Relaxed surfaces of Sr3SiS4 (Pmmm)

Miller indices refer to the conventional cell with roughly a = 4.2 Å, b = 5.9 Å, c = 8.3 Å. A slab's termination, or an adsorbate's site, needn't be the most stable one. Unless it was free, the lattice is the bulk crystal's, which may come from another functional.

A (001) slab (16 S, 4 Si and 12 Sr atoms), relaxed in r2SCAN with the first 12 atoms held:
32
Lattice="7.2196 0 0 2.432 6.7976 0 0 0 32.0737" pbc="T T F"
Sr 3.61 0 14.009
Sr 1.216 3.399 14.009
S 6.023 1.699 14.122
S 3.629 5.098 14.122
Si 0 0 16.037
S 2.413 1.699 16.037
Si 4.826 3.399 16.037
S 7.239 5.098 16.037
S 6.023 1.699 17.952
S 3.629 5.098 17.952
Sr 3.61 0 18.064
Sr 1.216 3.399 18.064
S 1.553 1.094 7.727
Si 9.555 6.73 8.494
Sr 3.562 0.034 9.568
Sr 1.232 3.343 9.568
S 6.092 1.571 9.862
S 3.532 5.207 9.862
S 2.434 1.714 11.793
S 7.218 5.084 11.763
Sr 4.831 3.403 11.869
Sr 9.648 6.795 12.026
Sr 4.822 3.396 20.048
Sr 0.006 0.004 20.205
S 2.392 1.685 20.311
S 7.259 5.113 20.28
S 5.926 1.808 22.211
S 3.698 4.97 22.211
Sr 8.388 3.433 22.506
Sr 6.058 6.742 22.506
Si 4.729 3.331 23.58
S 6.378 4.492 24.346

A (001) slab (8 S, 2 Si and 6 Sr atoms), relaxed in r2SCAN with the first 8 atoms held:
16
Lattice="4.1572 0 0 0 5.9025 0 0 0 30.1583" pbc="T T F"
Sr 2.079 2.951 12.094
S 2.079 0 12.206
Si 0 0 14.122
S 0 2.951 14.122
S 2.079 0 16.037
Sr 2.079 2.951 16.149
Sr 0 0 18.29
S 0 2.951 18.29
S 2.079 0 7.835
Sr 2.079 2.951 7.901
Sr 0 0 9.895
S 0 2.951 9.88
S 2.079 0 20.645
Sr 2.079 2.951 20.591
Si 0 0 22.175
S 0 2.951 22.451
